Relaxed structures from a DFT study of atomic H adsorbed on Si-terminated CoSi2(111) precovered with 16.1 Si per nm²

They can include metastable forms and reference structures, such as a clean host or a free molecule. Learned potentials proposed many of the starting structures, and made any amorphous part.

A slab (Co36HSi90), relaxed in rev-vdW-DF2 with the first 54 atoms held:
127
Lattice="11.3475 0 0 -5.6737 9.8272 0 0 0 27.5" pbc="T T F"
Si 0 2.184 6
Si 3.783 2.184 6
Si 7.565 2.184 6
Si -1.891 5.46 6
Si 1.891 5.46 6
Si 5.674 5.46 6
Si -3.782 8.735 6
Si 0 8.735 6
Si 3.783 8.735 6
Co 1.891 1.092 6.772
Co 5.674 1.092 6.772
Co 9.456 1.092 6.772
Co 0 4.368 6.772
Co 3.783 4.368 6.772
Co 7.565 4.368 6.772
Co -1.891 7.643 6.772
Co 1.891 7.643 6.772
Co 5.674 7.643 6.772
Si 0 0 7.544
Si 3.783 0 7.544
Si 7.565 0 7.544
Si -1.891 3.276 7.544
Si 1.891 3.276 7.544
Si 5.674 3.276 7.544
Si -3.783 6.552 7.544
Si 0 6.552 7.544
Si 3.783 6.552 7.544
Si 1.891 1.092 9.088
Si 5.674 1.092 9.088
Si 9.456 1.092 9.088
Si 0 4.368 9.088
Si 3.783 4.368 9.088
Si 7.565 4.368 9.088
Si -1.891 7.643 9.088
Si 1.891 7.643 9.088
Si 5.674 7.643 9.088
Co 0 0 9.861
Co 3.783 0 9.861
Co 7.565 0 9.861
Co -1.891 3.276 9.861
Co 1.891 3.276 9.861
Co 5.674 3.276 9.861
Co -3.783 6.552 9.861
Co 0 6.552 9.861
Co 3.783 6.552 9.861
Si 0 2.184 10.633
Si 3.783 2.184 10.633
Si 7.565 2.184 10.633
Si -1.891 5.46 10.633
Si 1.891 5.46 10.633
Si 5.674 5.46 10.633
Si -3.782 8.735 10.633
Si 0 8.735 10.633
Si 3.783 8.735 10.633
Si -1.86 3.257 12.186
Si 1.922 3.258 12.183
Si 5.708 3.258 12.184
Si -3.75 6.531 12.184
Si 0.033 6.531 12.184
Si 3.814 6.533 12.181
Si -5.643 9.81 12.183
Si -1.857 9.807 12.188
Si 1.925 9.809 12.184
Co 3.811 2.167 12.942
Co 1.919 5.442 12.947
Co 5.703 5.443 12.946
Co -3.753 8.719 12.942
Co 0.029 8.718 12.944
Co 3.811 8.72 12.947
Co 0.028 2.168 12.951
Co 7.592 2.167 12.952
Co -1.863 5.444 12.952
Si 1.909 1.081 13.71
Si 5.7 1.081 13.712
Si 9.478 1.078 13.714
Si 0.023 4.355 13.714
Si 3.805 4.36 13.705
Si 7.587 4.355 13.714
Si -1.869 7.626 13.712
Si 1.919 7.627 13.705
Si 5.692 7.627 13.705
Si 3.808 2.2 15.229
Si 1.915 5.445 15.249
Si 5.698 5.446 15.248
Si -3.783 8.705 15.229
Si 0.05 8.706 15.231
Si 3.807 8.721 15.249
Si 0.022 2.171 15.254
Si 7.59 2.171 15.255
Si -1.867 5.444 15.255
Co 1.918 1.077 16.065
Co 5.692 1.076 16.07
Co 9.478 1.077 16.057
Co 0.024 4.356 16.057
Co 3.806 4.355 16.053
Co 7.586 4.355 16.057
Co -1.868 7.636 16.07
Co 1.916 7.629 16.053
Co 5.696 7.629 16.053
Si -1.872 9.816 16.532
Si -1.871 3.264 16.783
Si 1.913 3.267 16.784
Si 5.693 3.267 16.786
Si -3.766 6.539 16.786
Si 0.024 6.54 16.786
Si 3.804 6.539 16.778
Si -5.655 9.812 16.784
Si 1.913 9.812 16.786
Si 1.909 1.081 18.391
Si 5.71 1.085 18.397
Si 9.481 1.079 18.383
Si 0.023 4.352 18.383
Si 3.807 4.358 18.376
Si 7.59 4.353 18.383
Si -1.867 7.615 18.397
Si 1.92 7.627 18.376
Si 5.694 7.627 18.376
Si -1.864 9.811 19.335
Si -1.868 3.262 19.421
Si 1.915 3.273 19.416
Si 5.699 3.274 19.419
Si -3.769 6.53 19.419
Si 0.035 6.528 19.419
Si 3.807 6.537 19.42
Si -5.659 9.808 19.416
Si 1.929 9.809 19.419
H -1.868 9.814 20.839
